Relaxed structures: Fm-3m SrF2(110) on R-3m SrCN2(01-12)

3 cells of SrF2(110) on 3 of SrCN2(01-12), with [1-1-2] along [20-2-1]; the film is strained by −3.2% and −4.2% in the plane and +3.3% along its normal. The learned potential PET-MAD placed the film on the substrate, for up to three pairs of terminations. DFT then relaxed up to 6 Å on each side of the interface, with the rest of the substrate held and the rest of the film rigid, and the same atoms of each slab alone.

The interface (18 C, 54 F, 36 N and 45 Sr atoms), relaxed in r2SCAN+rVV10:
153
Lattice="3.9522 5.533 0 -7.9044 5.533 0 0 0 50.4" pbc="T T F"
N 0.002 2.302 7.48
N -3.95 7.835 7.48
N 0.002 7.835 7.48
C 0.003 1.136 7.833
C -3.95 6.669 7.833
C 0.003 6.669 7.833
Sr -1.973 3.843 7.877
Sr 1.979 3.843 7.877
Sr -1.973 9.376 7.877
N -3.949 5.491 8.216
N 0.003 5.491 8.216
N -3.949 11.024 8.216
N -1.977 3.756 10.44
N 1.975 3.756 10.44
N -1.977 9.289 10.44
C -1.977 2.625 10.916
Sr -3.952 5.396 10.877
Sr 0.001 5.396 10.877
C -5.929 8.158 10.916
C -1.977 8.158 10.916
Sr -3.952 10.929 10.877
N -1.977 1.496 11.396
N -5.929 7.029 11.396
N -1.977 7.029 11.396
N -3.952 5.188 13.509
N 0 5.188 13.509
N -3.952 10.721 13.509
C -3.952 4.065 14.018
C 0 4.065 14.018
Sr -5.928 6.832 14.018
Sr -1.976 6.832 14.018
Sr 1.976 6.832 14.018
C -3.952 9.598 14.018
N -3.952 2.942 14.526
N 0 2.942 14.526
N -3.952 8.475 14.526
N -5.928 6.599 16.627
N -1.976 6.599 16.627
N 1.976 6.599 16.627
Sr 0 2.71 17.136
C -5.928 5.476 17.136
C -1.976 5.476 17.136
C 1.976 5.476 17.136
Sr -3.952 8.243 17.136
Sr 0 8.243 17.136
N -5.928 4.354 17.644
N -1.976 4.354 17.644
N 1.976 4.354 17.644
N 0 2.479 19.695
N -0.056 8.058 19.738
N -3.904 8.027 19.815
C -0.041 1.336 20.139
C -0.067 6.894 20.136
Sr 1.941 4.081 20.241
Sr -5.891 4.255 20.201
Sr -1.982 4.036 20.339
C -3.853 6.91 20.341
N -0.071 0.192 20.583
N -0.067 5.745 20.567
N -3.821 5.798 20.867
N -1.842 2.245 22.69
N -5.917 4.444 22.791
N 1.727 4.258 22.916
Sr -0.168 0.256 23.13
Sr 0.057 6.309 23.086
C -2.057 8.793 23.095
C -1.779 3.356 23.207
C 1.72 3.105 23.352
N -2.124 7.625 23.457
N -1.74 4.508 23.647
Sr -3.991 5.941 23.645
N -6.182 7.476 23.753
F -3.847 10.204 25.523
F -0.006 7.037 25.682
F -5.129 5.33 25.917
F -2.705 6.266 26.045
Sr -1.995 8.565 25.954
F -1.252 2.42 26.068
Sr -0.779 4.758 26.104
Sr 0.867 1.341 26.17
F 1.326 3.658 26.213
Sr -2.635 2.055 28.011
F -4.64 3.435 28.025
F -3.265 8.201 28.032
F -0.54 0.743 28.145
Sr 2.64 4.028 28.129
Sr -3.929 5.792 28.096
F -1.976 4.384 28.163
F 0.562 5.347 28.167
F -5.871 7.2 28.222
F -1.358 2.535 30.198
F 1.364 3.536 30.222
Sr -0.669 4.874 30.239
F -5.214 5.341 30.209
F -2.678 6.261 30.199
F 0.04 7.211 30.209
Sr -1.962 8.568 30.194
F -3.971 9.934 30.238
Sr 0.672 1.2 30.252
F -0.617 0.75 32.323
Sr -2.631 2.113 32.323
F -4.644 3.476 32.323
Sr 2.639 3.958 32.323
F -1.935 4.439 32.323
F 0.625 5.321 32.323
Sr -3.948 5.802 32.323
F -5.962 7.165 32.323
F -3.252 8.128 32.323
Sr 0.663 1.191 34.433
F -1.351 2.554 34.432
F 1.359 3.517 34.432
Sr -0.655 4.88 34.433
F -5.228 5.361 34.432
F -2.668 6.243 34.432
F 0.041 7.205 34.432
Sr -1.972 8.568 34.433
F -3.986 9.932 34.432
F -0.617 0.75 36.542
Sr -2.631 2.113 36.542
F -4.644 3.476 36.542
Sr 2.639 3.958 36.542
F -1.935 4.439 36.542
F 0.625 5.321 36.542
Sr -3.948 5.802 36.542
F -5.962 7.165 36.542
F -3.252 8.128 36.542
Sr 0.663 1.19 38.633
Sr -0.655 4.879 38.633
Sr -1.972 8.568 38.633
F -1.354 2.551 38.661
F 1.367 3.517 38.66
F -5.22 5.362 38.66
F -2.672 6.24 38.661
F 0.049 7.206 38.66
F -3.989 9.929 38.661
F -0.613 0.746 40.74
F -4.646 3.473 40.738
F -1.931 4.435 40.74
F 0.623 5.317 40.738
F -5.964 7.162 40.738
F -3.248 8.123 40.74
Sr -2.631 2.109 40.814
Sr 2.639 3.953 40.814
Sr -3.948 5.798 40.814
Sr 0.664 1.185 42.735
Sr -0.653 4.874 42.735
Sr -1.971 8.562 42.735
F -1.288 2.568 42.87
F 1.305 3.492 42.866
F -5.282 5.337 42.866
F -2.605 6.257 42.87
F -0.013 7.181 42.866
F -3.923 9.946 42.87

The strained slab of Fm-3m SrF2(110) alone (54 F and 27 Sr atoms), relaxed in r2SCAN+rVV10:
81
Lattice="3.9522 5.533 0 -7.9044 5.533 0 0 0 30.24" pbc="T T F"
F -1.302 2.565 6.683
F 1.292 3.488 6.684
F -5.296 5.333 6.682
F -2.618 6.253 6.683
F -0.026 7.178 6.683
F -3.936 9.942 6.683
Sr 0.651 1.181 6.819
Sr -0.665 4.871 6.819
Sr -1.983 8.559 6.819
Sr -2.643 2.107 8.736
Sr 2.626 3.95 8.736
Sr -3.96 5.795 8.733
F -0.626 0.743 8.814
F -4.657 3.472 8.813
F -1.944 4.432 8.813
F 0.613 5.315 8.814
F -5.975 7.158 8.814
F -3.261 8.121 8.813
Sr 0.65 1.186 10.921
F -1.367 2.548 10.893
F 1.352 3.513 10.893
Sr -0.667 4.875 10.92
F -5.235 5.357 10.894
F -2.685 6.237 10.893
F 0.035 7.202 10.894
Sr -1.985 8.564 10.921
F -4.003 9.925 10.894
F -0.63 0.747 13.011
Sr -2.644 2.11 13.011
F -4.657 3.473 13.011
Sr 2.626 3.954 13.011
F -1.948 4.436 13.011
F 0.612 5.318 13.011
Sr -3.962 5.799 13.011
F -5.975 7.162 13.011
F -3.265 8.124 13.011
Sr 0.649 1.188 15.121
F -1.364 2.551 15.12
F 1.346 3.514 15.12
Sr -0.668 4.876 15.121
F -5.241 5.358 15.12
F -2.681 6.24 15.12
F 0.028 7.202 15.12
Sr -1.985 8.565 15.121
F -3.999 9.928 15.12
F -0.63 0.747 17.23
Sr -2.644 2.11 17.23
F -4.657 3.473 17.23
Sr 2.626 3.954 17.23
F -1.948 4.436 17.23
F 0.612 5.318 17.23
Sr -3.962 5.799 17.23
F -5.975 7.162 17.23
F -3.265 8.124 17.23
Sr 0.65 1.187 19.321
F -1.367 2.548 19.349
F 1.353 3.514 19.348
Sr -0.668 4.876 19.321
F -5.234 5.358 19.348
F -2.685 6.237 19.349
F 0.036 7.203 19.348
Sr -1.985 8.564 19.321
F -4.002 9.925 19.349
F -0.626 0.743 21.428
F -4.659 3.47 21.426
F -1.944 4.431 21.428
F 0.61 5.314 21.426
F -5.977 7.158 21.426
F -3.261 8.12 21.428
Sr -2.644 2.106 21.503
Sr 2.626 3.95 21.503
Sr -3.961 5.794 21.503
Sr 0.651 1.182 23.423
Sr -0.666 4.87 23.423
Sr -1.984 8.559 23.423
F -1.301 2.565 23.558
F 1.292 3.489 23.554
F -5.296 5.333 23.554
F -2.619 6.254 23.558
F -0.026 7.178 23.554
F -3.936 9.942 23.558
